Relaxed structures from a DFT study of an O vacancy near the interface of amorphous HfO2 on amorphous InGaZnO4

They can include metastable forms and reference structures, such as a clean host or a free molecule. Learned potentials proposed many of the starting structures, and made any amorphous part.

A periodic cell (Ga20Hf40In20O159Zn20, charge +2), relaxed in r2SCAN:
259
Lattice="11 0 0 0 11 0 0 0 26.3517" pbc="T T T"
O 7.924 1.144 0.009
O 6.064 8.483 0.172
In 1.654 9.392 0.284
O 5.178 0.135 0.461
O 4.312 5.805 0.463
Ga 0.827 4.356 0.708
O 3.39 8.382 0.75
O 10.382 5.635 0.888
Zn 5.225 2.104 0.972
In 9.631 2.089 0.965
O 0.17 8.02 1.142
O 7.669 9.879 1.495
O 7.169 5.46 1.629
Zn 6.963 7.518 1.638
In 9.681 9.569 1.922
In 4.849 9.651 1.885
O 0.713 10.357 1.891
In 1.889 1.071 1.987
O 0.707 2.842 1.955
O 1.829 5.384 1.976
Zn 7.269 0.672 2.062
O 3.652 2.186 2.19
Ga 8.974 5.537 2.229
O 6.614 2.465 2.333
O 8.766 7.494 2.325
In 3.613 6.631 2.367
Ga 0.628 6.782 2.465
O 9.216 3.691 2.64
O 9.254 0.874 2.699
O 5.351 7.801 2.813
Zn 2.956 3.808 2.889
Zn 6.22 4.247 2.913
O 3.19 10.487 2.883
O 1.943 7.854 3.14
O 5.859 10.915 3.4
O 4.516 4.891 3.459
O 10.438 5.954 3.636
Ga 1.585 9.641 3.622
Zn 4.247 1 3.739
In 0.089 3.875 3.803
Zn 8.161 2.482 3.882
O 10.35 9.312 3.96
O 1.217 0.66 4.131
O 7.65 6.009 4.515
In 9.13 7.614 4.549
O 1.988 4.037 4.559
In 10.191 0.402 4.653
In 5.795 7.237 4.799
O 3.661 6.823 4.905
Ga 6.842 10.418 4.853
O 6.757 3.301 5.012
O 7.309 8.693 4.97
O 8.165 0.712 5.249
O 10.176 2.668 5.203
O 3.731 1.8 5.401
O 2.07 9.452 5.452
In 3.652 4.801 5.562
Ga 7.259 4.832 5.887
In 2.033 0.648 6.121
Zn 5.428 2.183 6.086
Ga 2.99 8.006 6.11
O 5.951 0.105 6.323
O 5.63 5.625 6.312
O 9.915 7.535 6.494
O 10.973 10.755 6.526
O 4.765 8.456 6.682
Zn 0.394 8.809 6.807
Ga 10.623 3.074 6.958
Ga 7.736 0.988 7.111
O 0.072 4.787 7.427
O 8.336 4.899 7.382
O 1.831 7.431 7.394
Ga 4.879 10.128 7.465
O 0.998 1.947 7.611
O 3.283 4.495 7.579
Ga 9.755 6.11 7.6
O 6.465 2.262 7.703
Zn 5.545 6.959 7.747
O 3.148 10.718 7.711
O 9.193 2.175 7.778
Zn 1.742 5.611 8.1
O 8.461 10.598 8.075
In 10.399 0.404 8.467
O 7.198 7.258 8.685
O 0.597 9.538 8.847
In 7.792 3.477 8.926
O 5.755 10.396 9.032
Zn 2.019 2.275 9.174
Ga 4.196 4.519 9.27
O 4.505 6.429 9.265
O 10.255 6.683 9.337
In 7.564 9.18 9.256
Ga 2.382 9.99 9.262
Zn 5.496 1.371 9.437
O 3.934 2.658 9.547
O 6.093 4.467 10.017
O 3.646 8.893 10.004
O 2.396 5.379 10.107
Ga 10.898 8.337 10.085
O 2.154 0.462 10.286
O 7.169 1.951 10.267
O 10.085 0.939 10.433
Ga 3.15 7.128 10.541
O 9.026 3.966 10.573
In 6.328 6.584 10.557
O 9.273 9.042 10.61
Ga 9.634 5.688 10.78
O 1.333 2.737 10.958
O 1.395 7.886 11.075
O 6.494 8.76 11.094
Ga 4.919 9.816 11.116
O 5.071 0.642 11.309
In 8.286 0.623 11.347
Zn 0.652 0.602 11.562
In 3.402 1.816 11.569
Ga 1.707 4.393 11.632
O 8.18 6.419 11.622
Zn 6.747 3.316 11.696
O 0.001 5.2 11.906
O 4.542 6.734 11.88
O 3.503 3.897 12.126
In 9.859 3.198 12.414
In 8.568 8.427 12.545
O 0.311 9.941 12.569
O 4.233 9.384 12.799
O 7.922 2.145 12.876
Ga 4.46 5.211 12.874
Ga 1.061 8.308 12.96
O 8.084 10.487 13.029
O 6.188 4.51 13.144
O 10.776 1.543 13.21
O 2.661 0.992 13.325
O 10.39 7.469 13.349
O 2.013 6.68 13.454
Zn 5.518 8.222 13.498
O 1.195 3.908 13.578
Zn 7.77 5.773 13.686
O 7.217 7.601 13.852
Zn 10.264 10.692 13.932
O 9.384 4.573 13.97
Hf 0.221 5.702 14.1
Zn 3.27 10.3 14.148
Hf 1.438 2.11 14.435
Hf 7.436 0.946 14.606
O 4.256 5.493 14.707
O 1.857 8.833 14.758
O 5.669 2.23 15.043
Hf 2.987 7.101 15.272
Hf 5.681 4.214 15.352
O 4.716 8.171 15.354
O 8.984 10.856 15.387
O 0.699 0.302 15.521
O 8.453 2.341 15.687
O 7.34 5.202 15.679
O 6.108 10.81 15.734
O 2.896 2.602 15.821
O 1.656 5.61 15.832
O 0.117 2.793 15.919
O 10.198 5.999 15.89
O 3.385 10.702 16.063
Hf 9.186 4.249 16.165
Hf 10.027 1.141 16.542
Hf 4.526 1.256 16.489
Hf 1.321 9.713 16.701
Hf 5.813 9.046 16.777
O 7.469 8.002 16.918
O 10.8 8.251 17.105
O 2.402 7.824 17.158
O 5.385 4.263 17.299
Hf 1.764 3.359 17.429
Hf 0.586 6.397 17.407
O 10.871 4.325 17.649
O 10.477 10.586 17.816
O 8.293 4.599 17.944
O 5.872 1.457 18.025
O 5.058 7.4 17.982
Hf 6.746 6.093 18.073
Hf 9.024 8.739 18.089
O 3.477 2.26 18.228
O 9.311 1.966 18.256
O 2.28 10.222 18.354
O 7.937 10.373 18.528
O 1.03 1.968 18.61
O 2.103 5.133 18.552
O 5.092 9.907 18.563
Hf 3.549 8.474 19.036
Hf 5.24 3.187 19.09
O 8.089 7.171 19.165
Hf 9.79 3.754 19.272
O 10.59 6.16 19.283
Hf 9.646 0.417 19.596
Hf 2.536 0.873 19.62
Hf 6.298 0.239 19.719
O 5.813 5.254 19.657
O 1.722 7.769 19.748
O 9.953 8.87 19.95
O 6.849 2.562 20.184
Hf 1.341 5.737 20.346
O 4.563 1.27 20.363
O 8.623 4.806 20.506
O 0.479 0.157 20.582
O 2.963 9.979 20.612
O 9.696 2.175 20.697
O 4.086 3.784 20.689
O 0.382 4.02 20.72
Hf 9.25 6.722 20.84
O 8.089 0.141 20.89
O 4.352 7.635 20.89
Hf 0.739 9.126 21.022
O 2.248 1.98 21.363
Hf 4.625 5.573 21.425
O 5.955 9.951 21.474
Hf 7.517 3.635 21.738
O 0.139 7.019 21.739
Hf 0.349 2.215 21.85
O 2.545 5.932 21.932
O 7.925 7.825 21.885
Hf 4.079 9.408 22.176
Hf 4.103 2.339 22.296
O 6.439 5.351 22.28
Hf 7.868 9.786 22.376
O 10.064 9.546 22.548
O 2.037 8.732 22.598
O 3.974 0.3 22.842
O 8.951 5.587 22.835
O 6.158 2.497 22.874
O 8.794 2.84 23.13
O 4.127 4.289 23.138
O 0.611 0.807 23.444
Hf 1.528 6.978 23.395
O 0.445 3.379 23.511
Hf 7.389 6.73 23.607
O 8.493 0.097 23.987
O 7.107 8.754 24.073
O 3.291 2.141 24.332
Hf 9.739 4.389 24.283
Hf 10.405 10.396 24.35
O 4.115 9.197 24.367
Hf 7.393 1.994 24.485
O 6.106 0.378 24.567
O 0.115 6.028 24.579
O 3.045 6.435 24.574
O 5.796 6.106 24.757
Hf 4.127 0.232 24.884
O 0.628 8.647 24.895
Hf 1.202 2.051 24.994
Hf 3.92 4.422 25.116
O 8.106 3.746 25.344
O 8.507 6.418 25.27
Hf 4.513 7.494 25.582
O 5.481 3.273 25.789
O 9.266 9.237 25.825
Hf 7.279 10.068 25.775
O 10.822 0.764 25.912
O 10.67 3.32 25.918
O 2.189 3.768 25.941
Hf 10.187 7.296 25.86
O 2.401 0.373 26.1
Zn 6.751 4.859 26.19

A periodic cell (Ga20Hf40In20O159Zn20), relaxed in r2SCAN:
259
Lattice="11 0 0 0 11 0 0 0 26.3517" pbc="T T T"
O 6.077 8.465 0.15
In 1.662 9.383 0.292
O 5.17 0.111 0.434
O 4.323 5.782 0.433
Ga 0.814 4.351 0.709
O 3.401 8.371 0.737
O 10.353 5.611 0.849
Zn 5.227 2.089 0.974
In 9.619 2.092 0.984
O 0.191 7.997 1.136
O 7.657 9.895 1.482
O 7.169 5.46 1.627
Zn 6.962 7.511 1.643
O 0.688 2.837 1.941
In 9.675 9.572 1.933
In 4.85 9.651 1.893
O 0.708 10.35 1.874
In 1.869 1.071 2.02
O 1.827 5.39 1.95
Zn 7.283 0.674 2.108
O 3.647 2.175 2.174
Ga 8.975 5.538 2.226
O 6.633 2.467 2.285
O 8.775 7.505 2.29
In 3.629 6.611 2.373
Ga 0.652 6.788 2.481
O 9.215 3.685 2.637
O 9.268 0.842 2.694
O 5.355 7.804 2.806
Zn 2.973 3.798 2.901
O 3.184 10.482 2.877
Zn 6.251 4.227 2.954
O 1.97 7.857 3.137
O 4.528 4.892 3.426
O 5.854 10.917 3.403
O 10.438 5.962 3.618
Ga 1.583 9.634 3.64
Zn 4.237 0.996 3.748
In 0.091 3.875 3.813
Zn 8.209 2.489 3.935
O 10.378 9.296 3.958
O 1.21 0.644 4.132
O 7.661 6.01 4.489
O 1.992 4.045 4.551
In 9.139 7.612 4.556
In 10.188 0.378 4.677
In 5.796 7.242 4.807
O 3.662 6.797 4.921
Ga 6.833 10.423 4.867
O 6.755 3.319 4.982
O 7.321 8.7 4.957
O 8.158 0.722 5.25
O 10.16 2.661 5.204
O 3.713 1.798 5.401
O 2.074 9.44 5.466
In 3.684 4.758 5.577
Ga 7.277 4.841 5.876
In 2.029 0.65 6.141
Zn 5.41 2.213 6.09
Ga 2.995 7.989 6.124
O 5.946 0.111 6.337
O 5.654 5.631 6.322
O 9.925 7.546 6.504
O 10.976 10.756 6.549
O 4.77 8.456 6.69
Zn 0.403 8.816 6.831
Ga 10.617 3.08 6.965
Ga 7.731 0.999 7.117
O 0.082 4.794 7.419
O 8.345 4.907 7.379
O 1.842 7.445 7.433
Ga 4.878 10.127 7.478
O 0.986 1.952 7.64
O 3.285 4.489 7.61
Ga 9.763 6.116 7.604
O 6.454 2.273 7.705
O 3.15 10.725 7.735
O 9.185 2.186 7.792
Zn 5.56 6.961 7.756
Zn 1.75 5.611 8.095
O 8.463 10.608 8.082
In 10.393 0.426 8.499
O 7.214 7.26 8.706
In 7.779 3.501 8.923
O 0.596 9.552 8.881
O 5.747 10.389 9.059
Zn 2.021 2.279 9.195
Ga 4.197 4.519 9.288
O 4.512 6.442 9.282
O 10.274 6.674 9.35
In 7.58 9.184 9.273
Ga 2.387 9.992 9.277
Zn 5.494 1.37 9.429
O 3.932 2.649 9.579
O 3.646 8.894 10.033
O 6.078 4.473 10.053
O 2.416 5.369 10.143
Ga 10.91 8.325 10.096
O 2.17 0.456 10.325
O 7.155 1.976 10.268
O 10.051 0.959 10.485
O 9.038 3.963 10.57
In 6.337 6.582 10.564
Ga 3.158 7.126 10.554
O 9.287 9.026 10.641
Ga 9.649 5.68 10.786
O 1.319 2.723 10.992
O 1.403 7.874 11.103
O 6.506 8.751 11.13
Ga 4.932 9.817 11.12
O 5.115 0.639 11.346
In 8.207 0.574 11.325
Zn 0.639 0.596 11.564
In 3.423 1.793 11.584
Ga 1.718 4.379 11.649
O 8.191 6.396 11.645
Zn 6.72 3.295 11.704
O 0.01 5.19 11.926
O 4.552 6.732 11.914
O 3.512 3.871 12.159
In 9.845 3.149 12.374
In 8.562 8.403 12.557
O 0.352 9.953 12.608
O 4.239 9.381 12.807
O 7.902 2.113 12.885
Ga 4.467 5.196 12.881
Ga 1.065 8.303 12.974
O 8.133 10.474 13.07
O 6.193 4.489 13.171
O 10.778 1.542 13.255
O 2.694 0.994 13.362
O 10.399 7.464 13.374
O 2.015 6.674 13.484
Zn 5.51 8.182 13.473
O 1.225 3.91 13.602
Zn 7.784 5.75 13.673
O 7.213 7.576 13.87
Zn 10.208 10.687 13.899
O 9.394 4.54 13.973
Hf 0.222 5.683 14.097
Zn 3.277 10.287 14.155
Hf 1.442 2.106 14.434
Hf 7.449 0.94 14.617
O 4.258 5.476 14.722
O 1.867 8.823 14.784
O 5.679 2.22 15.059
Hf 2.99 7.081 15.287
Hf 5.691 4.205 15.352
O 4.717 8.152 15.351
O 8.995 10.85 15.42
O 0.726 0.307 15.556
O 8.468 2.333 15.697
O 7.346 5.197 15.689
O 6.116 10.801 15.741
O 2.906 2.592 15.836
O 0.132 2.797 15.933
O 1.666 5.585 15.859
O 10.205 5.99 15.893
O 3.41 10.679 16.078
Hf 9.194 4.24 16.16
Hf 4.527 1.25 16.495
Hf 10.05 1.135 16.55
Hf 1.324 9.706 16.701
Hf 5.804 9.04 16.767
O 7.464 8.001 16.918
O 10.798 8.245 17.104
O 2.403 7.81 17.175
O 5.392 4.257 17.304
Hf 1.768 3.359 17.427
Hf 0.585 6.391 17.412
O 10.871 4.322 17.663
O 10.477 10.576 17.827
O 8.294 4.585 17.943
O 5.874 1.451 18.03
O 5.057 7.391 17.983
Hf 6.746 6.084 18.066
Hf 9.022 8.736 18.086
O 3.48 2.258 18.238
O 9.312 1.949 18.265
O 2.283 10.217 18.356
O 7.935 10.365 18.535
O 1.032 1.963 18.605
O 2.104 5.13 18.565
O 5.095 9.897 18.565
Hf 3.546 8.47 19.037
Hf 5.247 3.185 19.095
O 8.091 7.164 19.16
Hf 9.783 3.736 19.27
O 10.59 6.171 19.283
Hf 9.646 0.403 19.604
Hf 2.535 0.869 19.622
Hf 6.297 0.23 19.72
O 5.809 5.255 19.653
O 1.72 7.769 19.756
O 9.947 8.877 19.948
O 6.858 2.57 20.185
O 4.567 1.266 20.365
Hf 1.335 5.737 20.351
O 8.616 4.798 20.49
O 0.486 0.151 20.577
O 2.969 9.977 20.61
O 9.698 2.165 20.705
O 4.084 3.781 20.687
O 0.372 4.021 20.716
Hf 9.247 6.707 20.839
O 8.083 0.142 20.892
O 4.35 7.629 20.887
Hf 0.732 9.125 21.028
O 2.246 1.981 21.359
Hf 4.619 5.568 21.426
O 5.956 9.941 21.468
O 0.131 7.016 21.74
Hf 7.525 3.64 21.752
Hf 0.349 2.218 21.859
O 2.539 5.933 21.932
O 7.933 7.819 21.879
Hf 4.082 9.403 22.176
Hf 4.104 2.337 22.298
O 6.436 5.35 22.269
Hf 7.874 9.78 22.378
O 10.069 9.545 22.538
O 2.034 8.733 22.595
O 3.972 0.295 22.831
O 8.938 5.559 22.813
O 6.153 2.5 22.86
O 8.792 2.831 23.142
O 4.122 4.29 23.132
O 0.605 0.805 23.435
Hf 1.522 6.983 23.405
O 0.441 3.382 23.506
Hf 7.386 6.727 23.605
O 8.493 0.084 23.977
O 7.101 8.751 24.058
O 3.288 2.138 24.318
Hf 9.728 4.395 24.299
O 4.119 9.188 24.352
Hf 10.4 10.389 24.358
O 6.102 0.378 24.547
Hf 7.382 1.998 24.494
O 0.109 6.027 24.57
O 3.041 6.433 24.566
O 5.795 6.103 24.735
Hf 4.12 0.225 24.879
O 0.626 8.636 24.889
Hf 1.193 2.037 24.999
Hf 3.909 4.414 25.116
O 8.518 6.41 25.237
O 8.079 3.763 25.333
Hf 4.521 7.489 25.578
O 5.473 3.248 25.762
O 9.258 9.225 25.812
Hf 7.27 10.073 25.776
O 10.81 0.751 25.896
O 10.657 3.3 25.904
O 2.173 3.765 25.925
Hf 10.185 7.293 25.867
O 2.388 0.363 26.062
Zn 6.715 4.841 26.216
O 7.928 1.143 26.335

A periodic cell (Ga20Hf40In20O159Zn20, charge +2), relaxed in HSE06:
259
Lattice="11 0 0 0 11 0 0 0 26.3517" pbc="T T T"
O 7.95 1.149 -0.001
O 6.069 8.502 0.181
In 1.647 9.411 0.29
O 5.174 0.151 0.478
O 4.269 5.851 0.463
Ga 0.816 4.342 0.718
O 3.386 8.423 0.736
O 10.396 5.645 0.887
Zn 5.204 2.113 1.001
In 9.655 2.055 0.974
O 0.152 8.033 1.141
O 7.726 9.883 1.467
O 7.177 5.452 1.62
Zn 6.955 7.503 1.641
In 4.84 9.654 1.878
O 0.711 10.355 1.902
Zn 7.271 0.666 2.044
In 1.885 1.065 2.017
O 0.706 2.83 1.963
O 1.822 5.375 1.979
In 9.693 9.541 1.952
O 3.63 2.176 2.222
Ga 8.98 5.532 2.222
O 8.757 7.48 2.342
O 6.605 2.456 2.358
In 3.603 6.637 2.362
Ga 0.619 6.773 2.449
O 9.228 3.698 2.641
O 9.249 0.891 2.718
O 5.338 7.804 2.805
Zn 2.954 3.816 2.898
Zn 6.22 4.251 2.917
O 3.191 10.479 2.884
O 1.937 7.848 3.112
O 5.874 10.89 3.391
O 4.51 4.905 3.456
O 10.442 5.95 3.63
Ga 1.6 9.632 3.62
Zn 4.256 0.979 3.746
In 0.087 3.878 3.809
Zn 8.162 2.479 3.874
O 10.323 9.302 3.972
O 1.211 0.634 4.142
O 7.638 6.002 4.525
O 1.984 4.047 4.565
In 9.114 7.596 4.555
In 10.191 0.389 4.66
In 5.79 7.229 4.785
O 3.662 6.842 4.899
Ga 6.848 10.405 4.853
O 6.765 3.294 5.029
O 7.296 8.676 4.962
O 10.196 2.658 5.202
O 8.174 0.685 5.262
O 3.736 1.743 5.42
O 2.061 9.436 5.445
In 3.63 4.84 5.556
Ga 7.245 4.83 5.896
In 2.031 0.623 6.125
Zn 5.435 2.167 6.092
Ga 2.993 8.011 6.116
O 5.959 0.087 6.32
O 5.621 5.636 6.296
O 9.908 7.497 6.487
O 10.97 10.737 6.527
O 4.758 8.454 6.684
Zn 0.383 8.783 6.8
Ga 10.629 3.046 6.96
Ga 7.739 0.967 7.116
O 0.062 4.759 7.433
O 8.316 4.887 7.396
O 1.825 7.408 7.37
Ga 4.879 10.123 7.462
O 1 1.921 7.605
O 3.295 4.502 7.563
Ga 9.75 6.08 7.602
O 6.477 2.237 7.713
Zn 5.535 6.958 7.747
O 3.139 10.683 7.705
O 9.197 2.158 7.783
Zn 1.739 5.593 8.095
O 8.456 10.581 8.086
In 10.391 0.373 8.459
O 7.174 7.272 8.698
O 0.595 9.512 8.847
In 7.792 3.453 8.933
O 5.752 10.384 9.024
Zn 2.028 2.248 9.169
Ga 4.198 4.516 9.263
O 4.497 6.419 9.266
O 10.233 6.651 9.342
In 7.553 9.179 9.271
Ga 2.376 9.976 9.264
Zn 5.499 1.358 9.451
O 3.936 2.664 9.545
O 6.099 4.47 10.007
O 3.629 8.885 10.025
O 2.392 5.37 10.107
Ga 10.891 8.307 10.073
O 2.153 0.453 10.275
O 7.167 1.945 10.285
O 10.085 0.898 10.415
Ga 3.147 7.114 10.546
O 8.994 3.949 10.613
In 6.317 6.585 10.552
O 9.27 9.007 10.604
Ga 9.612 5.672 10.792
O 1.349 2.724 10.955
O 1.384 7.869 11.07
O 6.483 8.759 11.094
Ga 4.907 9.806 11.128
O 5.035 0.631 11.298
In 8.309 0.657 11.366
Zn 0.65 0.604 11.554
In 3.392 1.821 11.562
Ga 1.7 4.381 11.625
O 8.161 6.414 11.621
Zn 6.772 3.346 11.694
O 10.99 5.183 11.904
O 4.538 6.716 11.871
O 3.489 3.892 12.142
In 9.853 3.217 12.46
In 8.569 8.431 12.531
O 0.327 9.946 12.574
O 4.246 9.387 12.817
O 7.929 2.155 12.892
Ga 4.452 5.206 12.877
Ga 1.051 8.306 12.95
O 8.1 10.497 13.017
O 10.779 1.558 13.206
O 6.178 4.513 13.158
O 2.661 1.009 13.321
O 10.385 7.47 13.336
O 2.006 6.694 13.457
Zn 5.537 8.248 13.53
O 1.18 3.913 13.584
Zn 7.757 5.79 13.697
O 7.241 7.626 13.85
Zn 10.278 10.703 13.934
O 9.384 4.591 13.983
Hf 0.225 5.712 14.1
Zn 3.256 10.313 14.142
Hf 1.442 2.116 14.439
Hf 7.443 0.953 14.618
O 4.256 5.503 14.707
O 1.856 8.838 14.764
O 5.676 2.24 15.073
Hf 2.988 7.118 15.271
Hf 5.675 4.224 15.365
O 4.726 8.172 15.374
O 8.985 10.869 15.385
O 0.698 0.305 15.518
O 8.469 2.346 15.69
O 7.339 5.199 15.678
O 6.11 10.816 15.744
O 2.898 2.604 15.83
O 1.657 5.633 15.824
O 0.134 2.789 15.933
O 10.206 5.999 15.892
O 3.381 10.717 16.063
Hf 9.182 4.261 16.167
Hf 10.033 1.143 16.543
Hf 4.531 1.256 16.506
Hf 1.333 9.717 16.704
Hf 5.825 9.048 16.793
O 7.473 7.996 16.935
O 10.81 8.252 17.108
O 2.408 7.832 17.161
O 5.4 4.285 17.316
Hf 1.764 3.352 17.438
Hf 0.59 6.397 17.402
O 10.869 4.325 17.656
O 10.485 10.585 17.807
O 8.295 4.602 17.945
O 5.881 1.468 18.042
O 5.072 7.418 18.002
Hf 6.746 6.096 18.096
Hf 9.034 8.735 18.091
O 3.487 2.264 18.233
O 9.317 1.948 18.26
O 2.292 10.221 18.36
O 2.094 5.137 18.547
O 7.943 10.364 18.529
O 1.045 1.967 18.621
O 5.098 9.92 18.563
Hf 3.552 8.488 19.047
Hf 5.251 3.193 19.106
O 8.102 7.176 19.177
Hf 9.787 3.729 19.269
O 10.599 6.183 19.282
Hf 9.663 0.394 19.599
Hf 2.547 0.874 19.63
Hf 6.307 0.243 19.72
O 5.81 5.264 19.675
O 1.737 7.77 19.756
O 9.961 8.909 19.946
O 6.854 2.591 20.211
Hf 1.334 5.74 20.339
O 4.575 1.276 20.37
O 8.631 4.796 20.496
O 0.507 0.153 20.581
O 2.981 9.983 20.613
O 9.731 2.151 20.683
O 4.099 3.786 20.704
O 0.373 4.025 20.717
Hf 9.254 6.705 20.836
O 8.095 0.137 20.886
O 4.352 7.643 20.912
Hf 0.748 9.127 21.019
O 2.261 1.985 21.371
Hf 4.615 5.579 21.439
O 5.97 9.947 21.473
O 0.141 7.022 21.733
Hf 7.514 3.675 21.765
Hf 0.36 2.22 21.852
O 2.538 5.927 21.927
O 7.954 7.816 21.899
Hf 4.092 9.418 22.182
Hf 4.114 2.344 22.307
O 6.426 5.379 22.295
Hf 7.881 9.774 22.364
O 10.081 9.547 22.543
O 2.043 8.738 22.595
O 8.927 5.552 22.822
O 4.001 0.309 22.853
O 6.176 2.511 22.898
O 8.822 2.833 23.106
O 4.127 4.291 23.149
O 0.614 0.815 23.445
Hf 1.536 6.984 23.384
O 0.448 3.377 23.519
Hf 7.393 6.731 23.617
O 8.506 0.088 23.972
O 7.106 8.756 24.062
O 3.285 2.135 24.336
Hf 9.742 4.387 24.28
Hf 10.423 10.388 24.341
O 4.125 9.212 24.363
Hf 7.442 1.96 24.454
O 6.122 0.382 24.586
O 0.12 6.034 24.558
O 3.059 6.46 24.557
O 5.805 6.13 24.78
Hf 4.138 0.241 24.895
O 0.647 8.653 24.903
Hf 1.206 2.049 24.996
Hf 3.896 4.452 25.127
O 8.078 3.74 25.289
O 8.538 6.401 25.25
Hf 4.514 7.518 25.586
Hf 10.201 7.3 25.845
O 9.271 9.213 25.769
Hf 7.304 10.06 25.766
O 10.831 0.752 25.908
O 5.411 3.331 25.863
O 10.65 3.31 25.928
O 2.168 3.777 25.936
O 2.402 0.374 26.104
Zn 6.747 4.836 26.185
